Relaxed crystal structures

K2Mn3S4 (P2/c), relaxed in r2SCAN+rVV10:
{"group": "P2/c", "cell": {"a": 7.141, "b": 5.667, "c": 10.995, "beta": 112.54}, "sites": [["K", "2f", 0.5, 0.514, 0.25], ["K", "2d", 0.5, 0, 0], ["Mn", "2e", 0, 0.2498, 0.25], ["Mn", "4g", -0.0005, 0.2499, 0.513], ["S", "4g", 0.2117, 0.4773, 0.4348], ["S", "4g", 0.2118, 0.0224, 0.1706]]}

K2Mn3O4 (Ibam), relaxed in r2SCAN+rVV10:
{"group": "Ibam", "cell": {"a": 5.173, "b": 8.48, "c": 11.801}, "sites": [["K", "8j", 0.2709, 0.3824, 0], ["Mn", "4a", 0, 0, 0.25], ["Mn", "8g", 0, 0.3284, 0.25], ["O", "16k", 0.1977, 0.1533, 0.1527]]}

Cs2Mn3O4 (Ibam), relaxed in r2SCAN+rVV10:
{"group": "Ibam", "cell": {"a": 5.093, "b": 9.765, "c": 12.489}, "sites": [["Cs", "8j", 0.2487, 0.3772, 0], ["Mn", "4a", 0, 0, 0.25], ["Mn", "8g", 0, 0.3032, 0.25], ["O", "16k", 0.1968, 0.145, 0.1631]]}

Na2Mn3O4 (C2/m), relaxed in r2SCAN+rVV10:
{"group": "C2/m", "cell": {"a": 9.617, "b": 10.994, "c": 5.157, "beta": 120.57}, "sites": [["Na", "4i", 0.1423, 0, 0.2943], ["Na", "4i", 0.3226, 0, 0.9619], ["Mn", "4g", 0, 0.2632, 0], ["Mn", "8j", 0.1646, 0.2528, 0.6689], ["O", "8j", 0.1478, 0.1486, 0.9532], ["O", "8j", 0.1685, 0.3558, 0.3627]]}

K2Mn3S4 (Pccm), relaxed in r2SCAN+rVV10:
{"group": "Pccm", "cell": {"a": 12.998, "b": 5.693, "c": 5.741}, "sites": [["K", "4q", 0.2941, 0.7104, 0], ["Mn", "2e", 0, 0, 0.25], ["Mn", "2g", 0, 0.5, 0.25], ["Mn", "2f", 0.5, 0, 0.25], ["S", "4q", 0.0994, 0.2506, 0], ["S", "4q", 0.3924, 0.2068, 0]]}

K2Mn3S4 (C2/m), relaxed in r2SCAN+rVV10:
{"group": "C2/m", "cell": {"a": 10.866, "b": 11.324, "c": 7.129, "beta": 111.18}, "sites": [["K", "4h", 0, 0.2393, 0.5], ["K", "4i", 0.2357, 0, 0.4825], ["Mn", "4g", 0, 0.3679, 0], ["Mn", "8j", 0.2259, 0.1252, -0.0187], ["S", "4i", 0.931, 0, 0.2215], ["S", "4i", 0.4138, 0, 0.1924], ["S", "8j", 0.1826, 0.2582, 0.2127]]}

Li2Mn3S4 (Pban), relaxed in r2SCAN+rVV10:
{"group": "Pban", "origin": 1, "cell": {"a": 5.734, "b": 11.464, "c": 5.468}, "sites": [["Li", "2b", 0.5, 0, 0], ["Li", "2c", 0.5, 0, 0.5], ["Mn", "2a", 0, 0, 0], ["Mn", "4i", 0, 0.2487, 0], ["S", "8m", 0.2488, 0.1262, 0.2352]]}
